Relaxed structures: amorphous SiO2/HfO2 with an oxide layer of 75% Th and 25% Ta

Each slab has the added oxide between SiO2 below and HfO2 above. Learned potentials melted, quenched and relaxed it. DFT then relaxed only its middle, for up to 12 steps.

A slab (Hf24O113Si24Ta2Th6), relaxed in r2SCAN:
169
Lattice="10.5 0 0 0 10.5 0 0 0 30" pbc="T T F"
O 9.89 1.242 5.315
O 2.17 0.05 5.355
O 4.675 0.869 5.38
O 7.197 1.579 5.557
O 4.207 8.718 5.717
O 5.341 3.475 5.836
Si 0.76 0.581 6.008
Si 3.661 10.243 5.985
Si 5.706 1.906 6.1
O 4.379 6.017 6.094
O 2.787 3.875 6.197
Si 8.631 1.666 6.308
Si 4.265 4.461 6.549
Si 4.683 7.5 6.707
O 0.191 9.733 6.714
O 1.183 1.843 6.933
O 8.65 3.185 6.897
O 0.354 4.46 6.865
O 6.298 7.531 6.969
Si 1.56 3.396 7.144
O 8.454 5.859 7.272
Si 9.352 4.511 7.501
O 8.646 0.603 7.55
O 3.704 10.429 7.61
O 5.608 1.663 7.717
Si 7.62 7.162 7.856
O 8.622 8.437 7.853
Si 9.533 9.768 7.857
O 3.813 7.754 8.063
O 4.452 4.374 8.174
Si 4.726 0.668 8.64
O 2.054 3.38 8.69
O 9.582 4.357 9.097
O 5.678 9.91 9.248
O 10.197 9.838 9.322
O 7.017 7.418 9.375
Si 3.329 4.119 9.501
Si 3.391 7.297 9.534
O 3.016 5.732 9.748
O 4.22 1.464 9.922
O 2.159 8.142 10.044
Si 6.093 8.585 10.062
O 4.759 7.675 10.438
O 0.818 1.407 10.537
O 6.722 2.074 10.539
O 4.911 3.971 10.49
Si 8.984 4.688 10.614
Si 10.347 0.131 10.727
O 7.477 5.229 10.838
Si 5.162 2.404 10.868
O 2.75 3.31 10.926
O 8.844 0.651 11.086
O 10.002 5.631 11.448
Si 8.018 1.946 11.505
O 8.936 3.272 11.476
O 6.765 8.879 11.526
Si 1.716 2.274 11.598
Th 1.083 7.374 11.796
Th 5.558 5.76 11.904
O 0.347 9.595 11.872
O 3.352 6.339 12.3
O 4.94 2.076 12.425
O 0.797 3.203 12.522
O 2.352 1.084 12.558
O 7.459 1.856 13.04
Si 6.901 9.186 13.132
O 2.283 8.593 13.334
Si 5.938 1.462 13.547
O 8.355 9.666 13.617
O 5.83 10.329 13.555
O 0.793 6.223 13.77
O 6.561 7.72 13.807
Ta 1.642 10.294 13.769
O 10.419 0.921 13.878
Th 10.129 4.31 13.857
O 5.166 4.988 13.858
Th 3.003 6.063 14.428
O 7.885 5.52 14.545
Si 9.483 10.324 14.599
O 1.864 4.038 14.808
O 5.688 2.162 14.95
O 0.165 9.238 14.985
Si 7.268 6.92 15.122
O 2.707 0.127 15.256
O 8.859 3.314 15.63
O 8.357 7.841 15.837
Th 6.47 3.975 15.881
O 3.241 7.777 16.011
O 8.954 0.301 16.074
O 6.077 6.418 16.137
O 3.771 4.88 16.454
O 0.829 2.249 16.741
Ta 1.98 3.731 16.701
O 0.839 5.127 17
Hf 9.298 2.12 17.145
Hf 3.279 9.968 17.068
Th 9.774 8.74 17.312
Hf 4.252 6.728 17.356
O 7.286 2.367 17.463
O 4.271 1.042 17.747
O 4.692 8.737 17.885
O 1.596 9.882 18.117
O 5.622 3.968 18.539
O 2.388 3.75 18.626
O 2.731 6.596 18.647
O 8.053 7.972 18.628
O 9.819 3.555 18.714
O 9.592 0.164 18.759
Hf 5.787 1.809 18.858
O 5.665 6.551 18.908
O 10.404 7.047 18.884
Hf 0.849 5.274 19.131
O 6.672 10.485 19.12
Hf 6.132 8.573 19.37
Si 5.908 5.116 19.658
Hf 1.024 10.45 20.047
O 7.46 5.134 20.161
O 7.432 2.042 20.264
Hf 8.337 0.123 20.444
O 2.008 1.619 20.419
Hf 8.8 3.462 20.426
Hf 8.915 7.242 20.352
Hf 3.069 3.263 20.504
Hf 3.078 7.235 20.55
O 4.735 2.157 20.563
O 2.022 8.827 20.608
O 2.09 5.247 20.732
O 4.784 5.11 20.832
O 9.941 5.299 20.797
O 4.745 8.395 20.797
O 9.96 9.014 20.807
O 9.886 1.607 20.913
O 7.463 8.716 20.912
O 3.535 0.01 22.527
O 8.786 0.007 22.521
O 3.544 3.503 22.526
O 8.795 3.497 22.522
O 3.537 7.012 22.53
O 8.789 7.007 22.523
O 0.813 0.007 22.721
O 6.063 0.006 22.723
O 0.823 3.504 22.715
O 6.072 3.505 22.715
O 0.815 7.006 22.722
O 6.064 7.007 22.724
Hf 4.951 1.757 23.01
Hf 10.201 1.756 23.007
Hf 4.955 5.254 23.011
Hf 10.206 5.252 23.006
Hf 4.948 8.758 23.015
Hf 10.2 8.757 23.008
Hf 2.284 0.008 24.112
Hf 7.536 0.005 24.108
Hf 2.288 3.504 24.109
Hf 7.54 3.502 24.106
Hf 2.286 7.007 24.112
Hf 7.539 7.004 24.108
O 1.137 1.76 24.536
O 3.579 1.757 24.484
O 6.389 1.758 24.536
O 8.829 1.751 24.481
O 1.143 5.254 24.535
O 3.583 5.255 24.48
O 6.395 5.253 24.535
O 8.834 5.251 24.474
O 1.137 8.757 24.535
O 3.578 8.762 24.488
O 6.39 8.756 24.538
O 8.83 8.757 24.478

A slab (Hf24O113Si24Ta2Th6), relaxed in r2SCAN:
169
Lattice="10.5 0 0 0 10.5 0 0 0 30" pbc="T T F"
O 2.688 8.373 5.38
O 5.634 8.903 5.42
O 8.114 7.74 5.477
O 8.917 5.226 5.712
O 0.233 7.231 5.702
O 9.83 2.774 5.925
O 2.514 5.866 6.05
O 7.098 3.295 6.129
Si 9.237 6.753 6.14
Si 4.132 8.754 6.082
O 1.936 1.716 6.2
Si 1.753 7.309 6.228
Si 7.04 8.724 6.224
O 4.581 2.198 6.39
Si 8.638 3.799 6.426
O 4.945 4.82 6.371
O 7.721 10.191 6.443
O 3.812 10.216 6.69
O 10.269 0.332 6.796
Si 0.407 1.832 6.752
Si 5.612 3.394 6.794
Si 3.354 1.25 6.901
Si 3.883 5.871 6.945
O 4.424 7.41 6.97
Si 8.854 0.055 7.556
O 6.888 8.104 7.746
O 9.16 6.843 7.763
O 1.863 7.658 7.847
O 8.757 3.938 8.053
O 0.353 2.418 8.29
O 8.46 1.379 8.406
O 5.71 3.415 8.398
O 3.043 1.366 8.47
O 3.432 5.638 8.5
Si 8.254 7.881 8.617
O 9.001 9.326 8.6
Si 9.342 2.672 8.884
Si 2.546 6.866 9.125
O 1.272 6.209 9.918
Si 3.175 1.803 10.045
Si 5.73 3.155 9.973
O 3.507 7.657 10.124
O 7.944 7.677 10.197
O 4.146 3.135 10.344
O 9.132 2.892 10.453
O 6.753 4.315 10.518
O 6.308 1.744 10.56
O 9.232 5.429 10.553
O 3.975 0.561 10.725
O 1.85 2.116 10.876
Si 8.31 4.2 11.023
Si 0.179 6.016 11.086
O 6.102 9.571 11.087
Si 5.491 0.525 11.293
Si 8.792 8.242 11.508
O 10.235 7.524 11.582
Th 5.188 7.589 11.574
O 8.964 9.856 11.646
O 0.705 4.99 12.2
O 8.264 4.024 12.6
O 7.829 7.747 12.741
O 5.373 0.791 12.927
Th 1.345 2.978 12.863
Si 9.186 0.228 13.012
O 5.207 5.98 13.005
O 4.012 8.758 13.075
O 8.152 1.466 13.191
O 0.201 0.695 13.253
Si 7.793 2.976 13.756
O 6.271 3.232 14.211
O 8.933 9.62 14.231
Ta 4.617 10.099 14.164
O 2.786 4.104 14.321
Si 7.777 8.433 14.255
O 2.948 0.487 14.389
O 6.295 8.98 14.413
O 8.786 3.421 14.944
Th 4.926 4.949 14.884
O 0.913 2.433 14.955
O 1.764 8.307 15.213
O 8.167 7.276 15.332
Th 1.076 10.488 15.437
O 4.111 7.067 15.932
Hf 2.025 3.507 16.186
O 4.913 10.355 16.17
Si 2.51 7.322 16.265
O 4.028 3.335 16.418
O 7.574 1.688 16.632
O 1.815 5.801 16.601
Hf 8.402 3.811 16.805
O 7.958 9.368 16.787
O 6.491 4.679 16.884
O 2.029 1.535 17.023
O 9.327 5.642 17.043
Ta 8.803 7.544 17.141
O 10.42 8.489 17.186
Si 8.295 0.381 17.316
O 9.899 0.677 17.394
Th 5.293 1.822 17.41
O 10.48 3.426 17.413
O 2.687 8.405 17.567
Th 5.029 8.589 17.8
Hf 0.529 5.254 18.447
O 7.384 7.309 18.515
O 4.726 6.504 18.616
O 7.43 0.296 18.714
Hf 0.859 1.838 18.653
O 2.053 3.663 18.718
O 4.403 0.36 18.838
O 7.66 3.564 18.776
O 9.863 6.922 19.044
O 4.905 3.307 19.133
Hf 6.031 5.002 19.066
Hf 0.882 8.487 19.061
O 1.552 10.433 19.117
O 1.847 6.698 19.155
O 9.77 1.652 20.023
O 10.198 4.443 20.028
O 4.388 8.649 20.034
O 9.71 9.056 20.178
Hf 3.177 10.349 20.347
Hf 3.293 3.663 20.412
Hf 3.474 6.832 20.388
Hf 8.397 7.288 20.392
Hf 8.397 0.105 20.454
Hf 8.657 3.359 20.467
O 4.71 5.213 20.709
O 7.455 5.378 20.702
O 2.394 1.804 20.751
O 2.034 8.664 20.895
O 7.276 8.835 20.933
O 7.344 1.781 21.013
O 2.189 5.201 21.01
O 3.289 0.014 22.557
O 8.538 0.015 22.556
O 3.284 3.523 22.554
O 8.535 3.516 22.556
O 3.29 7.016 22.554
O 8.539 7.018 22.553
O 6.012 0.016 22.747
O 0.765 7.019 22.745
O 0.762 0.017 22.751
O 0.759 3.517 22.751
O 6.009 3.517 22.75
O 6.014 7.018 22.753
Hf 1.875 1.768 23.04
Hf 7.126 1.767 23.04
Hf 1.878 5.268 23.038
Hf 7.126 5.267 23.039
Hf 1.881 8.768 23.04
Hf 7.131 8.767 23.041
Hf 4.546 0.015 24.138
Hf 9.793 0.015 24.139
Hf 4.538 3.517 24.137
Hf 9.789 3.516 24.14
Hf 4.543 7.017 24.14
Hf 9.796 7.017 24.135
O 3.249 1.773 24.509
O 8.498 1.768 24.513
O 3.246 5.27 24.514
O 8.499 5.27 24.51
O 3.254 8.766 24.514
O 8.505 8.768 24.513
O 0.439 1.766 24.567
O 5.689 1.765 24.563
O 0.439 5.267 24.561
O 5.688 5.266 24.564
O 0.446 8.765 24.563
O 5.695 8.768 24.565

A slab (Hf24O113Si24Ta2Th6), relaxed in r2SCAN:
169
Lattice="10.5 0 0 0 10.5 0 0 0 30" pbc="T T F"
O 8.064 9.692 5.263
O 6.904 7.275 5.504
O 8.141 2.042 5.704
O 1.685 6.778 5.774
O 9.667 7.594 5.778
O 1.143 9.414 5.768
O 4.306 6.373 5.9
Si 8.178 8.204 5.968
O 1.596 1.596 6.082
O 2.412 4.269 6.142
Si 8.206 0.493 6.258
Si 0.683 7.931 6.302
Si 2.838 5.842 6.427
O 10.346 3.455 6.456
Si 0.858 0.258 6.65
Si 5.647 7.048 6.556
Si 1.409 3.101 6.715
O 9.749 0.4 6.772
Si 8.802 3.103 6.781
O 8.108 4.556 6.956
O 5.395 8.51 7.286
O 6.993 0.261 7.352
O 7.948 8.412 7.589
O 6.148 6.028 7.704
O 0.767 7.976 7.932
O 2.857 6.079 8.021
Si 6.639 9.309 8.021
O 8.52 2.298 8.177
O 1.36 10.481 8.172
O 1.627 2.932 8.302
Si 7.375 5.182 8.273
Si 0.899 9.18 9.023
O 8.501 6.01 9.102
O 3.65 1.679 9.173
O 6.852 3.969 9.207
O 3.905 4.262 9.263
Si 7.381 2.452 9.373
Si 2.832 3.04 9.412
Si 3.577 5.844 9.413
O 6.176 1.385 9.649
O 4.714 6.962 9.621
O 6.582 8.928 9.617
O 4.347 9.748 9.662
Si 4.673 0.791 10.012
O 1.94 8.456 10.044
O 10.348 9.853 10.092
Si 5.134 8.413 10.263
Si 9.247 5.858 10.53
O 9.89 4.363 10.613
O 2.535 6.004 10.658
O 10.463 6.896 10.77
O 8.074 2.482 10.867
O 2.339 3.138 10.96
O 0.01 1.845 11.117
Si 1.53 7.251 11.057
Si 0.189 0.267 11.404
Si 9.523 3.046 11.461
O 4.405 0.887 11.621
O 8.05 5.998 11.632
O 4.957 8.153 11.824
O 1.737 0.168 11.9
O 4.715 3.867 11.945
Si 3.165 3.533 12.329
O 9.573 10.341 12.514
Si 3.104 0.657 12.603
O 1.912 7.574 12.563
Th 6.644 3.388 13.016
O 9.176 3.383 12.996
O 7.742 8.189 13.114
Si 7.861 6.548 13.203
O 2.993 2.151 13.291
O 2.633 4.699 13.289
Th 3.834 6.678 13.268
O 6.45 5.764 13.644
O 7.282 1.19 13.733
Ta 8.13 9.966 13.718
O 3.463 10.093 13.757
O 9.183 6.05 13.986
O 5.275 3.453 14.593
O 4.653 7.871 14.913
Hf 9.648 4.411 15.016
O 9.218 9.739 15.168
O 0.922 3.384 15.277
O 7.681 3.899 15.287
Ta 4.488 9.732 15.321
O 6.536 9.702 15.259
O 1.339 0.812 15.621
O 1.859 7.439 15.575
O 4.767 1.076 15.793
O 4.133 5.329 15.85
Th 3.498 2.965 15.901
O 7.277 6.921 15.932
Hf 6.21 5.235 16.007
Si 0.619 2.106 16.287
O 9.496 2.104 16.326
Th 7.162 1.802 16.45
Th 0.921 9.213 16.474
O 9.699 5.354 16.715
Hf 7.509 8.663 16.729
O 3.383 9.373 16.743
Hf 2.828 6.403 16.974
O 5.498 3.277 17.08
O 1.596 2.389 17.592
O 1.766 4.898 17.638
O 9.303 8.887 17.638
O 6.987 0.016 17.839
O 6.406 5.449 18.005
O 6.084 8.148 18.082
O 7.678 3.048 18.318
O 1.29 7.376 18.27
Hf 10.42 5.74 18.46
O 1.036 10.205 18.478
O 3.88 6.57 18.659
O 4.193 0.77 19.024
O 3.803 3.615 19.139
Hf 5.767 3.656 19.14
Hf 5.572 9.829 19.182
O 10.146 3.948 19.332
O 8.863 6.829 19.267
Hf 1.887 3.513 19.373
Hf 6.922 6.804 19.492
Hf 2.53 0.064 19.808
O 9.367 1.075 19.77
Th 9.585 9.488 19.779
O 3.869 8.895 19.938
Hf 8.609 2.8 20.03
Hf 2.598 7.232 19.95
O 1.523 5.431 20.276
O 1.606 1.772 20.397
O 6.598 2.126 20.364
O 6.48 5.105 20.442
O 6.85 8.772 20.393
O 1.263 8.799 20.495
O 2.729 0.003 22.05
O 7.978 0.009 22.058
O 2.729 3.51 22.051
O 7.985 3.507 22.059
O 2.733 7.006 22.051
O 7.984 7 22.056
O 0.199 0.006 22.242
O 5.454 3.506 22.244
O 0.206 7.01 22.247
O 5.453 0.009 22.253
O 0.205 3.51 22.255
O 5.457 7.006 22.252
Hf 1.315 1.756 22.531
Hf 6.569 1.758 22.542
Hf 1.32 5.26 22.536
Hf 6.571 5.255 22.539
Hf 1.319 8.76 22.532
Hf 6.567 8.758 22.539
Hf 3.978 0.006 23.637
Hf 9.232 0.006 23.639
Hf 3.981 3.506 23.635
Hf 9.233 3.507 23.645
Hf 3.981 7.005 23.638
Hf 9.234 7.006 23.64
O 2.682 1.756 24.003
O 7.935 1.76 24.018
O 2.683 5.261 24.013
O 7.936 5.256 24.017
O 2.686 8.758 24.008
O 7.938 8.756 24.009
O 5.123 1.761 24.063
O 10.377 1.752 24.059
O 5.126 5.252 24.058
O 10.379 5.261 24.064
O 5.127 8.756 24.063
O 10.38 8.759 24.06

A slab (Hf24O113Si24Ta2Th6), relaxed in r2SCAN:
169
Lattice="10.5 0 0 0 10.5 0 0 0 30" pbc="T T F"
O 3.106 8.949 5.321
O 0.48 10.253 5.351
O 5.95 8.423 5.473
O 4.925 0.256 5.802
O 8.492 9.428 5.909
Si 4.584 9.181 5.999
Si 1.683 9.349 6.045
O 8.967 1.576 6.051
O 7.892 6.78 6.148
Si 9.61 0.079 6.229
Si 7.364 8.308 6.317
O 0.907 7.991 6.438
O 6.48 2.259 6.565
O 8.209 4.13 6.741
O 10.202 5.732 6.86
Si 5.309 1.259 7.006
Si 8.014 2.541 6.973
Si 8.597 5.654 7.091
O 3.987 2.076 7.375
O 2.145 10.183 7.356
Si 0.682 6.831 7.516
O 4.511 8.769 7.593
O 10.131 0.107 7.786
O 2.105 6.207 7.888
O 7.072 8.589 7.9
Si 1.116 0.447 8.35
O 5.833 0.377 8.269
O 1.533 2.036 8.335
O 8.243 2.182 8.545
Si 5.747 9.278 8.539
Si 3.064 2.583 8.573
O 3.358 4.165 8.64
O 8.265 6.064 8.641
O 0.012 7.313 8.921
Si 2.675 5.5 9.208
O 3.696 1.779 9.825
Si 9.192 6.842 9.752
O 1.062 0.013 9.899
O 3.864 6.396 9.867
O 5.293 8.736 10
Si 8.221 2.261 10.136
O 1.623 4.904 10.284
O 2.556 8.52 10.255
Si 3.997 7.863 10.547
O 6.778 2.734 10.724
O 9.315 3.325 10.69
O 8.446 7.923 10.736
O 8.683 0.847 10.797
O 9.745 5.849 10.874
Si 1.769 9.671 11.091
Si 3.43 1.565 11.388
O 2.207 2.576 11.719
Si 1.952 4.158 11.686
Si 9.602 4.519 11.705
O 2.933 0.097 11.766
O 4.762 1.859 12.205
O 4.105 7.8 12.161
Si 6.242 2.473 12.252
Si 8.132 8.111 12.335
O 0.833 9.184 12.289
Si 8.68 0.696 12.422
O 3.109 4.909 12.445
O 0.523 4.246 12.503
O 6.592 7.838 12.627
O 8.568 9.605 12.814
O 7.307 1.414 12.884
O 8.563 4.689 12.912
O 9.986 1.174 13.243
O 6.188 3.795 13.181
Si 5.169 8.193 13.332
O 8.947 7.226 13.47
O 5.11 9.644 13.969
Si 8.682 5.748 14.196
Th 0.254 9.531 14.446
Th 2.883 5.678 14.489
O 4.8 7.124 14.523
O 1.493 7.442 14.794
Th 0.026 3.066 14.865
O 10.004 5.256 14.945
O 5.507 2.016 14.963
Ta 6.364 3.604 15.106
O 7.329 5.612 15.089
O 8.193 2.738 15.181
O 2.169 9.91 15.425
O 2.065 3.813 15.533
O 4.851 4.607 15.767
O 9.81 0.874 15.937
Th 4.749 0.169 15.963
Hf 2.078 8.141 16.593
O 3.197 6.339 16.655
Th 5.539 6.779 16.7
O 6.721 8.591 16.747
Ta 8.489 1.796 16.927
O 0.143 8.717 16.922
O 9.966 3.285 17.006
O 6.994 0.64 17.054
O 3.81 1.775 17.064
O 6.877 3.381 17.131
O 3.945 8.776 17.166
Th 3.226 3.694 17.676
O 1.467 2.469 18.51
Hf 7.061 9.469 18.487
O 8.976 0.048 18.558
O 5.322 5.14 18.611
O 1.519 5.079 18.673
O 1.92 7.799 18.659
O 8.772 5.167 18.812
O 5.188 10.435 18.792
O 8.598 2.526 18.852
Hf 0.022 9.081 18.924
O 1.816 10.251 18.907
Hf 10.469 3.769 18.966
Hf 7.073 4.047 18.99
O 5.595 7.861 19.115
O 8.46 8.099 19.185
Hf 3.591 9.079 19.225
O 3.602 2.364 19.935
Hf 1.812 1.337 20.163
Hf 1.779 6.375 20.222
Hf 8.853 1.133 20.339
Hf 5.184 1.243 20.344
O 6.574 2.657 20.296
Hf 5.065 6.312 20.336
Hf 8.909 6.497 20.314
O 0.12 7.623 20.373
O 0.01 2.411 20.533
O 3.482 7.628 20.594
O 6.993 5.488 20.709
O 10.423 10.356 20.723
O 7.086 10.467 20.659
O 3.46 5.137 20.75
O 10.494 5.137 20.763
O 3.521 10.424 20.819
O 1.741 1.083 22.414
O 5.242 1.083 22.418
O 8.742 1.084 22.418
O 1.743 6.335 22.423
O 5.242 6.331 22.421
O 8.746 6.335 22.42
O 1.746 3.808 22.613
O 5.245 3.804 22.614
O 8.745 3.808 22.618
O 1.746 9.056 22.616
O 5.246 9.054 22.612
O 8.744 9.056 22.614
Hf 3.496 4.921 22.903
Hf 6.995 4.92 22.902
Hf 10.495 4.923 22.905
Hf 3.496 10.169 22.898
Hf 6.996 10.171 22.901
Hf 10.494 10.171 22.899
Hf 1.745 2.333 24
Hf 5.244 2.332 24.004
Hf 8.745 2.333 24.004
Hf 1.744 7.585 24.008
Hf 5.244 7.583 24.004
Hf 8.744 7.584 24.005
O 3.494 1.037 24.369
O 6.995 1.037 24.375
O 10.494 1.038 24.371
O 3.494 3.479 24.428
O 6.993 3.478 24.43
O 10.497 3.478 24.428
O 3.496 6.288 24.376
O 6.995 6.288 24.374
O 10.494 6.289 24.379
O 3.496 8.73 24.428
O 6.993 8.729 24.429
O 10.494 8.731 24.427

A slab (Hf24O113Si24Ta2Th6), relaxed in r2SCAN:
169
Lattice="10.5 0 0 0 10.5 0 0 0 30" pbc="T T F"
O 5.563 3.87 5.331
O 8.309 4.967 5.345
O 2.836 3.386 5.565
O 0.028 6.51 5.604
O 0.514 9.245 5.72
O 0.252 3.848 5.828
O 1.137 1.319 6.023
Si 7.028 4.199 6.033
Si 9.777 5.136 6.067
O 6.629 0.207 6.225
O 9.182 0.542 6.244
O 7.637 2.713 6.241
Si 4.324 3.213 6.207
O 4.456 1.588 6.336
Si 1.472 2.885 6.301
Si 0.607 7.782 6.434
O 4.326 9.26 6.384
Si 0.201 0.11 6.555
Si 7.81 1.194 6.741
Si 5.103 0.162 6.777
O 2.194 7.564 6.753
O 6.644 5.121 7.328
Si 3.623 8.075 7.323
O 4.559 6.758 7.537
O 4.365 4.037 7.629
O 9.522 5.233 7.654
O 10.154 7.907 7.758
O 1.792 2.909 7.893
Si 5.218 5.362 8.096
O 0.399 10.289 8.177
O 7.838 1.337 8.342
O 5.194 0.178 8.385
O 3.38 8.829 8.749
Si 10.381 8.952 8.99
Si 9.38 4.814 9.187
Si 1.775 3.786 9.265
O 2.578 5.237 9.373
O 8.204 3.662 9.49
O 0.214 4.049 9.566
Si 4.238 10.01 9.558
Si 7.946 2.134 9.679
O 5.215 5.178 9.68
O 8.909 8.683 9.73
O 9.031 6.083 10.024
O 0.833 9.037 10.293
O 3.393 0.554 10.406
Si 3.807 5.597 10.422
O 2.355 2.935 10.486
O 6.789 7.287 10.591
Si 8.404 7.428 10.665
O 5.267 9.42 10.748
O 4.073 7.133 10.753
O 7.71 1.345 10.997
Si 5.43 7.861 11.302
O 3.585 4.811 11.8
Si 0.6 9.583 11.854
O 9.573 10.24 11.927
Si 2.441 3.647 11.953
O 9.691 2.393 12.126
O 1.012 4.311 12.221
O 8.878 7.382 12.202
Si 8.79 1.077 12.299
O 1.55 0.263 12.409
Th 3.719 0.44 12.736
O 0.81 8.266 12.738
O 5.442 7.764 12.911
O 2.992 2.638 13.039
Si 10.248 3.655 13.017
O 9.084 4.797 12.954
Si 9.02 6.354 13.473
O 7.96 0.984 13.663
O 5.66 2.346 13.67
O 3.16 8.854 13.841
O 5.554 10.319 14.155
O 7.643 6.548 14.303
Si 6.479 1.145 14.355
O 0.21 3.128 14.445
O 10.33 6.566 14.419
Ta 4.505 7.67 14.641
Hf 1.231 8.077 14.665
O 2.348 4.87 14.796
Th 4.099 3.666 14.991
O 5.146 5.876 14.972
O 3.492 1.191 15.101
O 0.456 9.729 15.252
O 2.896 7.278 15.72
Ta 7.127 5.563 15.89
O 6.459 1.215 16.012
O 5.27 8.56 16.049
Th 1.271 1.081 16.103
Th 0.592 4.74 16.143
O 8.819 4.913 16.062
O 6.213 3.923 16.257
Hf 4.673 0.032 16.351
O 2.649 3.065 16.741
O 2.838 9.959 16.827
O 10.293 2.589 16.882
O 0.578 7.138 17.087
O 7.013 6.658 17.367
O 4.525 1.354 18.047
Th 2.853 8.023 17.993
Th 6.619 2.464 18.102
O 8.513 1.158 18.431
O 5.002 9.38 18.405
O 0.994 9.414 18.531
O 1.36 1.462 18.558
O 8.387 3.838 18.613
O 4.74 3.921 18.61
O 1.169 4.119 18.598
Hf 10.149 7.936 18.74
O 8.272 8.82 18.657
Hf 2.996 2.813 18.76
Hf 10.018 2.512 18.864
Hf 6.376 7.9 18.87
O 4.535 6.775 18.985
O 1.598 7.004 19.569
O 9.703 6.252 19.752
O 6.504 1.07 20.022
Hf 1.341 0.068 20.146
Hf 4.727 0.08 20.086
Hf 4.927 5.166 20.137
O 6.722 6.356 20.145
Hf 8.308 10.415 20.062
Hf 8.213 5.001 20.211
Hf 1.072 5.264 20.209
O 3.137 1.374 20.294
O 10.05 1.106 20.397
O 2.984 4.247 20.5
O 3.046 9.274 20.48
O 6.49 3.862 20.614
O 6.475 9.089 20.593
O 10.033 9.065 20.602
O 10.009 3.854 20.655
O 1.268 5.059 22.265
O 4.767 5.058 22.265
O 8.27 5.064 22.271
O 1.259 10.309 22.251
O 4.764 10.306 22.25
O 8.262 10.31 22.252
O 1.268 7.779 22.448
O 4.766 7.777 22.449
O 1.263 2.532 22.456
O 4.766 2.531 22.453
O 8.265 2.536 22.459
O 8.267 7.782 22.457
Hf 3.015 3.647 22.745
Hf 6.515 3.65 22.75
Hf 3.017 8.896 22.731
Hf 6.515 8.895 22.735
Hf 10.017 8.898 22.733
Hf 10.016 3.65 22.752
Hf 1.262 1.057 23.839
Hf 4.764 1.057 23.838
Hf 8.263 1.057 23.84
Hf 1.269 6.313 23.846
Hf 4.766 6.311 23.847
Hf 8.269 6.314 23.853
O 3.019 5.016 24.22
O 6.517 5.016 24.225
O 10.024 5.017 24.228
O 3.014 10.264 24.203
O 6.512 10.263 24.207
O 10.011 10.262 24.208
O 3.013 2.205 24.268
O 6.512 2.204 24.272
O 10.013 2.204 24.274
O 3.017 7.461 24.267
O 6.515 7.459 24.268
O 10.021 7.46 24.267
